Relaxed point defects in Ca12Si12AsAl3Ga8N36 (P1)

Each is one defect in a periodic cell, named by the atoms that it adds and removes. Nearby atoms may have rearranged, and its site needn't be the most stable one. Unless it was free, the lattice is the bulk crystal's, which may come from another functional.

B in place of one Si atom (Al3AsBCa12Ga8N36Si11, charge -1), loosely relaxed in r2SCAN:
72
Lattice="4.3114 8.8335 0.0087 4.688 -2.295 8.7456 6.51 2.264 -8.7381" pbc="T T T"
N 9.032 8.289 -6.285
Ca 7.606 3.436 -6.091
Si 9.072 6.562 -5.853
Al 10.429 9.493 -5.751
N 5.476 2.427 -5.649
N 7.508 5.929 -5.428
N 10.177 6.42 -4.47
Ca 7.356 8.949 -4.545
Si 4.539 3.285 -4.419
Al 5.959 6.14 -4.354
N 8.888 2.455 -4.023
N 11.066 9.037 -3.997
Ca 8.632 4.927 -3.274
As 7.283 1.888 -3.188
Si 10.285 7.663 -3.23
N 5.009 3.401 -2.804
N 6.464 5.736 -2.596
N 8.75 8.063 -2.57
N 11.367 7.089 -1.955
Ca 4.197 1.523 -1.822
Ga 7.104 7.353 -1.76
Ca 10.045 2.163 -1.727
Si 5.642 4.491 -1.699
N 5.739 8.756 -1.727
N 7.822 1.269 -1.452
Si 11.469 5.374 -1.505
Ga 12.85 8.28 -1.439
N 9.905 4.677 -1.165
N 2.182 2.554 -1.083
N 4.27 5.068 -0.802
N 6.831 3.794 -0.541
Si 1.497 1.114 -0.414
Ca 4.259 7.392 -0.391
Al 2.789 4.108 -0.196
Ca 9.787 7.736 -0.216
Si 7.014 2.105 -0.114
N 12.514 5.273 -0.071
Ga 8.329 4.956 -0.034
N 7.604 6.754 0.028
N 5.519 1.324 0.262
N 11.161 1.418 0.367
N 13.271 7.936 0.426
N 2.593 0.485 0.836
Ca 10.992 3.788 1.07
Si 12.6 6.533 1.168
Ga 9.596 0.69 1.293
N 8.101 1.991 1.286
Ca 5.391 4.701 1.303
Ga 4.01 1.7 1.439
Si 6.969 7.633 1.374
N 3.26 3.481 1.525
N 8.883 4.612 1.768
N 11.052 6.896 1.825
N 5.424 7.094 1.903
Ca 6.596 0.409 2.401
Si 8.158 3.259 2.539
Ga 9.524 6.142 2.729
N 8.118 7.513 2.708
N 6.645 3.729 3.229
N 4.525 1.288 3.27
N 9.262 2.681 3.757
Si 3.941 -0.158 4.005
Ga 5.178 2.884 4.134
Ca 6.745 6.033 4.062
N 7.704 0.178 4.445
N 9.921 5.583 4.541
N 4.965 -0.804 5.253
Ca 7.928 3.42 5.676
B 9.361 6.471 5.746
Ga 6.357 0.489 5.773
N 5.731 2.33 5.9
N 7.913 5.859 6.205

B in place of one Si atom (Al3AsBCa12Ga8N36Si11, charge +1), loosely relaxed in r2SCAN:
72
Lattice="4.3114 8.8335 0.0087 4.688 -2.295 8.7456 6.51 2.264 -8.7381" pbc="T T T"
N 9 8.323 -6.329
Ca 7.554 3.566 -6.088
Si 9.088 6.615 -5.89
Al 10.431 9.462 -5.855
N 5.464 2.365 -5.788
N 7.564 5.954 -5.412
Ca 7.456 9.05 -4.593
Si 4.722 3.218 -4.505
N 10.22 6.546 -4.508
Al 6.039 6.149 -4.357
N 10.978 9.162 -3.992
N 8.646 2.555 -3.944
Ca 8.703 5.005 -3.285
Si 10.222 7.737 -3.21
As 7.219 1.813 -3.094
N 5.852 3.063 -3.072
N 6.517 5.732 -2.579
N 8.695 8.189 -2.569
N 11.286 7.129 -1.955
Ca 4.273 1.72 -1.767
Si 5.894 4.343 -1.761
Ga 7.146 7.358 -1.701
N 5.648 8.64 -1.555
Ca 9.843 2.354 -1.512
Si 11.45 5.427 -1.493
Ga 12.755 8.296 -1.451
N 7.622 1.299 -1.406
N 2.15 2.467 -1.066
N 4.313 4.642 -1.131
N 9.926 4.714 -1.119
N 6.978 3.691 -0.55
Ca 4.198 7.054 -0.406
Si 1.439 1.078 -0.335
Al 2.766 4.024 -0.245
Ca 9.814 7.934 -0.183
N 12.566 5.312 -0.108
B 6.997 2.164 -0.032
Ga 8.365 4.967 0.001
N 7.697 6.785 0.065
N 13.31 7.937 0.341
N 5.598 1.526 0.358
N 11.135 1.513 0.391
N 2.542 0.463 0.917
Ca 11.026 3.861 1.106
Si 12.585 6.59 1.136
Ga 9.57 0.707 1.195
N 8.106 2.022 1.18
Ca 5.485 4.351 1.201
Ga 3.977 1.707 1.449
Si 6.938 7.587 1.397
N 3.248 3.514 1.494
N 8.883 4.634 1.829
N 5.405 6.886 1.813
N 11.045 7.025 1.814
Ca 6.599 0.632 2.468
Si 8.218 3.201 2.502
Ga 9.513 6.218 2.695
N 7.989 7.487 2.838
N 6.681 3.532 3.243
N 4.344 1.317 3.335
N 9.372 2.628 3.768
Ca 6.559 5.858 3.917
Si 3.753 -0.116 4.07
Ga 5.11 2.88 4.158
N 10.043 5.607 4.47
N 7.872 0.309 4.709
N 4.817 -0.664 5.353
Ca 7.834 3.293 5.559
Si 9.273 6.445 5.777
Ga 6.312 0.533 5.859
N 5.679 2.355 5.912
N 7.732 5.727 6.107

B in place of one Si atom (Al3AsBCa12Ga8N36Si11, atomic moments summing to 0.8 μB), loosely relaxed in r2SCAN:
72
Lattice="4.3114 8.8335 0.0087 4.688 -2.295 8.7456 6.51 2.264 -8.7381" pbc="T T T"
N 9.008 8.292 -6.304
Ca 7.568 3.498 -6.072
Si 9.072 6.572 -5.868
Al 10.43 9.458 -5.81
N 5.446 2.376 -5.737
N 7.53 5.916 -5.432
Ca 7.446 9.048 -4.59
Si 4.639 3.265 -4.489
N 10.165 6.451 -4.467
Al 6.013 6.13 -4.367
N 8.781 2.539 -3.964
N 11.037 9.041 -4.014
Ca 8.644 4.946 -3.264
Si 10.239 7.685 -3.217
As 7.234 1.809 -3.11
N 5.529 3.24 -3.001
N 6.482 5.768 -2.578
N 8.716 8.169 -2.575
N 11.293 7.102 -1.934
Ca 4.289 1.665 -1.775
Si 5.795 4.404 -1.744
Ga 7.158 7.36 -1.714
Ca 9.87 2.31 -1.575
N 5.7 8.675 -1.576
Si 11.444 5.401 -1.484
N 7.687 1.277 -1.374
Ga 12.756 8.288 -1.422
N 2.178 2.495 -1.065
N 9.913 4.684 -1.134
N 4.282 4.814 -0.997
N 6.932 3.701 -0.577
Ca 4.226 7.156 -0.369
Si 1.472 1.098 -0.341
Al 2.765 4.055 -0.21
Ca 9.816 7.899 -0.187
B 7.011 2.148 -0.083
N 12.526 5.282 -0.075
Ga 8.339 4.947 -0.024
N 7.682 6.778 0.056
N 5.612 1.49 0.304
N 11.149 1.469 0.386
N 13.31 7.917 0.378
N 2.578 0.476 0.901
Ca 10.983 3.811 1.096
Ga 9.561 0.708 1.221
N 8.101 2.042 1.168
Ca 5.465 4.431 1.205
Si 12.591 6.559 1.154
Ga 4.026 1.712 1.431
Si 6.959 7.605 1.392
N 3.256 3.496 1.515
N 8.862 4.649 1.801
N 5.417 6.956 1.842
N 11.056 7.003 1.819
Ca 6.624 0.594 2.416
Si 8.181 3.231 2.487
Ga 9.527 6.205 2.678
N 8.043 7.498 2.8
N 6.659 3.605 3.235
N 4.46 1.296 3.29
N 9.316 2.664 3.732
Ca 6.623 5.914 3.934
Si 3.835 -0.109 4.04
Ga 5.128 2.874 4.152
N 10.031 5.592 4.457
N 7.776 0.296 4.599
N 4.871 -0.681 5.332
Ca 7.847 3.333 5.591
Ga 6.33 0.539 5.843
Si 9.303 6.448 5.775
N 5.695 2.356 5.918
N 7.763 5.747 6.15
